Relaxed structures from a DFT study of Zr on Si's site in SiGe (F-43m)

They can include metastable forms and reference structures, such as a clean host or a free molecule. Learned potentials proposed many of the starting structures, and made any amorphous part.

A periodic cell (Ge128Si127Zr), relaxed in r2SCAN:
256
Lattice="-11.0935 11.0935 11.0935 11.0935 -11.0935 11.0935 11.0935 11.0935 -11.0935" pbc="T T T"
Si 9.707 9.71 -9.707
Ge 8.319 8.325 -8.32
Si 9.707 6.941 -6.929
Si 6.936 9.712 -6.936
Ge 5.551 8.317 -5.552
Ge 8.345 11.092 -5.568
Ge 5.551 13.868 -5.551
Ge 8.323 5.55 -5.543
Ge 11.098 8.32 -5.545
Si 4.157 4.16 -4.158
Si 9.707 4.164 -4.151
Si 6.936 6.934 -4.159
Si 12.483 6.905 -4.188
Si 4.171 9.71 -4.169
Si 9.715 9.707 -4.162
Si 6.973 12.484 -4.195
Si 4.167 15.261 -4.164
Ge 2.77 2.775 -2.77
Ge 8.319 2.773 -2.767
Ge 5.551 5.541 -2.776
Ge 11.098 5.548 -2.772
Ge 16.632 5.539 -2.788
Ge 2.792 8.314 -2.779
Ge 8.33 8.317 -2.776
Ge 13.866 8.302 -2.791
Ge 5.606 11.089 -2.83
Ge 2.78 13.874 -2.778
Si 4.258 12.499 -1.466
Si 4.146 1.389 -1.371
Si 9.707 1.385 -1.383
Si 15.253 1.392 -1.388
Si 6.936 4.157 -1.381
Si 12.485 4.159 -1.388
Si 4.171 6.924 -1.383
Si 9.715 6.931 -1.386
Si 1.448 9.725 -1.368
Si 6.946 9.702 -1.391
Si 12.483 9.696 -1.397
Ge 3.068 11.031 -0.062
Ge 2.768 -0.002 0.009
Ge 8.32 0 0.004
Ge 13.862 0.009 -0.001
Ge 19.414 0.003 0
Ge 5.547 2.773 0.005
Ge 11.102 2.769 -0.001
Ge 16.642 2.778 -0.002
Ge 2.774 5.544 0.001
Ge 8.346 5.525 -0.001
Ge 13.872 5.549 -0.002
Ge 0.024 8.348 0.025
Ge 5.606 8.263 -0.004
Ge 11.097 8.321 0
Ge 8.323 11.093 0
Ge 5.554 13.879 0
Ge 2.785 16.648 0
Ge -0.001 19.416 0
Zr 0.873 11.967 0.874
Si 4.159 -1.389 1.393
Si 15.24 -1.371 1.39
Si 1.383 1.389 1.384
Si 6.933 1.385 1.391
Si 12.477 1.383 1.389
Si 18.027 1.391 1.385
Si 9.722 4.147 1.39
Si 4.161 4.159 1.39
Si 15.254 4.161 1.386
Si 1.396 6.931 1.397
Si 6.973 6.897 1.392
Si 12.484 6.934 1.385
Si 4.259 9.627 1.405
Si -1.369 9.725 1.449
Si 9.71 9.708 1.386
Si 6.932 12.476 1.383
Si 4.069 15.163 1.391
Si 1.382 18.025 1.383
Ge 2.54 13.634 2.541
Ge 5.493 16.587 2.748
Ge 13.864 -2.77 2.776
Ge 0.008 -0.002 2.769
Ge 5.549 -0.003 2.779
Ge 11.087 -0.006 2.774
Ge 16.64 0.005 2.773
Ge -2.771 2.775 2.771
Ge 2.772 2.772 2.773
Ge 8.323 2.77 2.776
Ge 13.866 2.773 2.773
Ge 0 5.544 2.775
Ge 5.551 5.542 2.775
Ge 11.098 5.547 2.773
Ge -2.78 8.314 2.793
Ge 2.78 8.315 2.781
Ge 8.325 8.319 2.773
Ge 5.554 11.093 2.786
Ge -2.779 13.874 2.781
Ge 8.313 13.866 2.773
Ge -0.001 16.648 2.786
Ge 2.772 19.407 2.773
Ge -0.063 11.031 3.069
Si -1.372 1.389 4.147
Si 4.069 12.484 4.07
Si 1.39 15.163 4.07
Si 9.698 -4.161 4.167
Si 15.25 -4.159 4.161
Si 1.392 -1.389 4.16
Si 6.932 -1.395 4.167
Si 12.476 -1.387 4.163
Si 4.16 1.386 4.161
Si 9.706 1.383 4.163
Si 15.254 1.389 4.16
Si -4.159 4.16 4.157
Si 1.389 4.159 4.162
Si 6.935 4.157 4.161
Si 12.483 4.161 4.16
Si -1.383 6.923 4.172
Si 4.167 6.929 4.168
Si 9.711 6.936 4.158
Si -4.17 9.71 4.172
Si 6.941 9.707 4.165
Si 6.908 15.243 4.15
Si -4.165 15.261 4.168
Si 4.149 18.001 4.15
Si 1.405 9.627 4.259
Si -1.467 12.499 4.259
Ge 13.866 -5.546 5.549
Ge 5.539 -2.789 5.54
Ge 2.778 -0.003 5.55
Ge 13.867 0 5.545
Ge 0.004 2.773 5.547
Ge 5.548 2.772 5.548
Ge 11.094 2.774 5.545
Ge 8.317 5.551 5.542
Ge 13.868 5.552 5.543
Ge 11.092 8.346 5.525
Ge 8.32 11.098 5.548
Ge 5.493 13.841 5.494
Ge 2.747 16.587 5.494
Ge 11.09 -2.768 5.556
Ge 8.325 -0.004 5.556
Ge -2.777 5.541 5.552
Ge 2.775 5.542 5.552
Ge -5.552 8.317 5.552
Ge -0.005 8.263 5.606
Ge 5.549 8.324 5.55
Ge -2.831 11.089 5.606
Ge 2.785 11.093 5.555
Ge -5.552 13.868 5.552
Ge -0.001 13.879 5.555
Si 9.698 -6.927 6.933
Si 6.932 -4.161 6.933
Si 12.479 -4.159 6.935
Si 4.166 -1.395 6.933
Si 1.39 1.385 6.934
Si 6.934 1.386 6.935
Si 12.49 1.396 6.932
Si -1.382 4.157 6.937
Si 4.16 4.157 6.935
Si 9.71 4.171 6.924
Si -4.16 6.934 6.937
Si 6.934 6.936 6.935
Si 12.484 6.973 6.898
Si -6.936 9.712 6.937
Si -1.392 9.702 6.947
Si 4.164 9.707 6.942
Si 9.707 9.715 6.932
Si 1.382 12.476 6.933
Si 6.904 12.484 6.905
Si 4.149 15.243 6.908
Si 9.717 -1.376 6.957
Si 1.391 6.897 6.973
Si -4.196 12.484 6.973
Ge 11.09 -5.538 8.326
Ge 8.323 -2.77 8.324
Ge 0.003 0 8.321
Ge 5.555 -0.004 8.326
Ge 11.117 0.024 8.348
Ge -2.768 2.773 8.319
Ge 2.775 2.77 8.324
Ge 8.313 2.793 8.314
Ge -5.544 5.55 8.324
Ge -0.001 5.525 8.346
Ge 5.541 5.551 8.318
Ge 11.089 5.606 8.263
Ge -8.321 8.325 8.319
Ge -2.777 8.317 8.331
Ge 2.772 8.319 8.326
Ge 8.317 8.33 8.317
Ge -5.569 11.092 8.346
Ge -0.001 11.092 8.324
Ge 5.547 11.098 8.321
Ge 2.772 13.866 8.314
Ge 8.302 13.866 8.303
Si 12.498 4.259 9.627
Si 6.932 -6.927 9.699
Si 12.476 -6.931 9.707
Si 4.166 -4.161 9.699
Si 9.717 -4.137 9.718
Si 6.956 -1.376 9.718
Si -1.384 1.385 9.708
Si 4.162 1.383 9.707
Si 9.724 1.449 9.725
Si 1.389 4.147 9.723
Si -4.152 4.164 9.708
Si 6.923 4.171 9.711
Si -6.93 6.942 9.708
Si -1.387 6.931 9.716
Si 4.157 6.936 9.712
Si 9.701 6.947 9.702
Si -9.708 9.71 9.708
Si -4.163 9.707 9.716
Si 1.385 9.707 9.711
Si 6.931 9.715 9.708
Si 9.696 12.484 9.697
Ge 11.03 3.068 11.031
Ge 11.087 -8.32 11.088
Ge 8.325 -5.538 11.091
Ge 5.555 -2.768 11.091
Ge 2.773 -0.006 11.088
Ge 8.347 0.024 11.118
Ge -0.002 2.769 11.103
Ge 5.544 2.774 11.094
Ge -2.773 5.548 11.099
Ge 2.772 5.547 11.099
Ge 8.263 5.606 11.09
Ge -5.546 8.32 11.099
Ge 0 8.321 11.098
Ge 5.524 8.346 11.093
Si 9.706 -6.931 12.477
Si 6.934 -4.159 12.48
Si 4.162 -1.387 12.477
Si 1.388 1.383 12.478
Si 6.931 1.396 12.49
Si -1.389 4.16 12.486
Si 4.159 4.161 12.484
Si 9.626 4.259 12.499
Si -4.189 6.905 12.484
Si 1.384 6.934 12.485
Si 6.897 6.973 12.485
Si -1.398 9.696 12.484
Ge 5.548 -5.546 13.867
Ge 2.775 -2.77 13.864
Ge -0.002 0.009 13.863
Ge 5.544 0 13.868
Ge 2.772 2.773 13.867
Ge -0.003 5.549 13.873
Ge 5.542 5.552 13.869
Ge -2.791 8.302 13.867
Si 1.389 -1.371 15.241
Si 4.16 -4.159 15.251
Si -1.389 1.392 15.254
Si 4.159 1.389 15.255
Si 1.385 4.161 15.255
Ge 2.772 0.005 16.641
Ge -0.003 2.779 16.643
Ge -2.789 5.539 16.633
Si 1.384 1.391 18.028
Ge 0 0.003 19.415
